Relaxed surfaces of SrGa2Si2O8 (Pnma)

Miller indices refer to the conventional cell with roughly a = 8.9 Å, b = 8.4 Å, c = 9.5 Å. A slab's termination, or an adsorbate's site, needn't be the most stable one. Unless it was free, the lattice is the bulk crystal's, which may come from another functional.

A (110) slab (16 Ga, 64 O, 16 Si and 8 Sr atoms), relaxed in r2SCAN with the first 36 atoms held:
104
Lattice="9.3602 0 0 0 12.4873 0 0 0 27.5338" pbc="T T F"
O 6.539 0.244 11.455
O 8.409 9.854 11.767
O 3.446 7.504 11.937
O 7.501 7.02 12.038
Si 7.459 5.407 12.186
Si 1.902 7.08 12.239
O 1.859 5.467 12.387
O 5.915 4.983 12.488
O 0.951 2.633 12.658
O 2.821 12.243 12.97
Si 6.582 12.438 13.048
Sr 5.584 8.368 13.124
Ga 0.751 4.32 13.277
O 8.42 4.984 13.43
O 5.62 11.16 13.356
O 8.126 12.099 13.443
Ga 8.609 10.317 13.502
O 1.408 7.828 13.616
O 6.089 1.254 13.918
Ga 3.929 11.252 14.031
O 3.74 4.098 14.104
O 3.446 9.47 14.091
O 0.94 10.409 14.178
Ga 5.431 4.762 14.257
Sr 0.904 0.714 14.41
Si 1.902 9.132 14.486
O 7.501 9.326 14.564
O 5.632 6.449 14.875
O 1.235 4.099 15.046
O 6.539 3.615 15.147
Si 6.582 2.002 15.295
Si 2.779 3.675 15.348
O 2.821 2.062 15.496
O 8.126 1.578 15.596
O 3.729 11.715 15.767
O 1.859 8.838 16.079
O 3.97 4.136 7.889
O 5.842 6.879 8.108
O 6.269 9.54 8.084
O 3.473 10.967 8.104
O 1.692 5.635 8.296
Sr 0.812 7.736 8.339
Ga 5.226 10.959 8.333
Ga 5.431 5.116 8.373
O 7.01 4.222 8.476
O 6.114 12.415 8.825
Si 2.776 4.676 8.889
Si 6.411 8.151 8.94
O 0.951 10.31 8.955
O 2.94 8.643 9.194
Si 2.52 10.244 9.23
O 7.991 8.042 9.351
O 8.644 2.35 9.843
Si 7.431 3.452 9.836
O 3.938 5.599 9.85
O 2.199 3.495 9.919
Sr 8.587 11.754 10.039
Ga 5.523 1.015 10.178
Ga 3.924 7.457 10.175
O 5.561 8.269 10.335
O 6.018 2.777 10.35
O 2.956 10.97 10.659
Ga 0.894 2.412 10.769
O 1.273 0.553 10.882
O 3.827 1.067 10.869
O 7.958 4.614 10.876
O 0.929 7.545 11.011
Ga 8.572 8.167 11.114
Si 2.734 12.441 11.342
Sr 3.947 3.658 11.653
Sr 8.627 5.424 15.881
Si 7.414 9.128 16.192
Ga 3.892 0.915 16.42
O 5.609 1.537 16.522
O 3.278 4.468 16.658
O 8.508 8.015 16.665
O 5.953 8.529 16.652
Ga 5.574 6.67 16.765
O 7.636 10.599 16.875
O 0.88 0.813 17.199
O 1.337 6.305 17.184
Ga 8.604 1.625 17.359
Ga 0.843 8.067 17.355
Sr 3.907 9.816 17.495
O 6.879 5.587 17.615
O 8.618 3.483 17.684
Si 2.751 5.63 17.698
O 3.964 6.732 17.691
O 3.311 1.04 18.183
O 7.62 0.439 18.339
Si 7.2 11.325 18.303
Si 1.731 0.931 18.594
Si 7.456 4.406 18.645
O 5.631 11.259 18.579
O 1.434 9.154 18.709
O 2.33 4.86 19.058
Sr 5.492 1.346 19.195
O 6.372 3.447 19.237
Ga 0.751 3.966 19.161
Ga 0.546 10.611 19.201
O 1.162 2.203 19.426
O 8.154 10.602 19.43
O 1.589 12.03 19.449
O 8.651 4.946 19.645

A (100) slab (16 Ga, 64 O, 16 Si and 8 Sr atoms), relaxed in r2SCAN:
104
Lattice="8.4194 0 0 0 9.3602 0 0 0 35.1667" pbc="T T F"
O 6.315 3.587 7.953
Ga 4.889 4.152 8.859
Ga 7.74 4.152 8.859
O 4.384 5.823 8.889
O 8.245 5.823 8.889
O 4.371 2.727 9.811
O 8.259 2.727 9.811
O 4.546 8.374 9.827
O 8.083 8.374 9.827
Sr 6.315 0.658 9.909
Si 4.758 6.834 10.151
Si 7.871 6.834 10.151
O 6.315 6.434 10.584
O 2.105 3.335 11.043
Si 0.595 2.762 11.273
Si 3.615 2.762 11.273
O 0.512 6.46 11.34
O 3.698 6.46 11.34
Sr 2.105 8.498 11.273
O 0.65 1.236 11.798
O 3.559 1.236 11.798
O 4.419 3.747 12.275
O 8.21 3.747 12.275
O 6.315 0.964 12.367
Ga 0.523 5.369 12.785
Ga 3.686 5.369 12.785
Ga 4.702 0.712 13.159
Ga 7.927 0.712 13.159
O 0.021 8.375 13.518
O 4.189 8.375 13.518
O 2.105 5.325 13.66
O 4.84 5.861 14.141
O 7.789 5.861 14.141
Sr 6.315 3.745 14.31
O 4.568 1.867 14.567
O 8.062 1.867 14.567
Si 4.793 7.401 14.672
Si 7.836 7.401 14.672
O 6.315 7.868 15.078
O 2.105 1.361 15.527
Si 0.586 1.867 15.886
Si 3.624 1.867 15.886
O 0.409 7.442 15.954
O 3.801 7.442 15.954
Sr 2.105 5.51 16.229
O 0.65 3.398 16.427
O 3.559 3.398 16.427
O 6.315 3.714 16.929
O 4.287 0.885 17
O 8.343 0.885 17
Ga 0.515 8.564 17.393
Ga 3.695 8.564 17.393
Ga 4.725 3.884 17.774
Ga 7.904 3.884 17.774
O 0.077 5.565 18.167
O 4.133 5.565 18.167
O 2.105 8.395 18.237
O 4.86 8.078 18.739
O 7.769 8.078 18.739
Sr 6.315 0.829 18.937
O 4.618 2.762 19.213
O 8.011 2.762 19.213
Si 4.795 6.547 19.281
Si 7.834 6.547 19.281
O 6.315 6.041 19.64
O 2.105 3.188 20.089
Si 0.583 2.721 20.495
Si 3.626 2.721 20.495
O 0.358 6.547 20.6
O 3.852 6.547 20.6
Sr 2.105 8.425 20.857
O 0.63 1.181 21.025
O 3.579 1.181 21.025
O 6.315 0.645 21.507
O 4.23 3.695 21.648
O 8.399 3.695 21.648
Ga 0.492 5.392 22.008
Ga 3.717 5.392 22.008
Ga 4.733 0.688 22.382
Ga 7.896 0.688 22.382
O 2.105 5.644 22.8
O 0.209 8.427 22.891
O 4.001 8.427 22.891
O 4.86 5.916 23.368
O 7.769 5.916 23.368
O 4.721 1.78 23.827
O 7.908 1.78 23.827
Sr 6.315 3.818 23.894
Si 4.805 7.442 23.893
Si 7.824 7.442 23.893
O 6.315 8.015 24.124
O 2.105 1.754 24.582
Si 0.548 2.154 25.015
Si 3.662 2.154 25.015
O 0.337 3.694 25.34
O 3.873 3.694 25.34
Sr 2.105 5.338 25.258
O 0.161 7.407 25.355
O 4.049 7.407 25.355
O 0.175 1.143 26.278
O 4.035 1.143 26.278
Ga 0.68 8.832 26.308
Ga 3.53 8.832 26.308
O 2.105 8.267 27.214
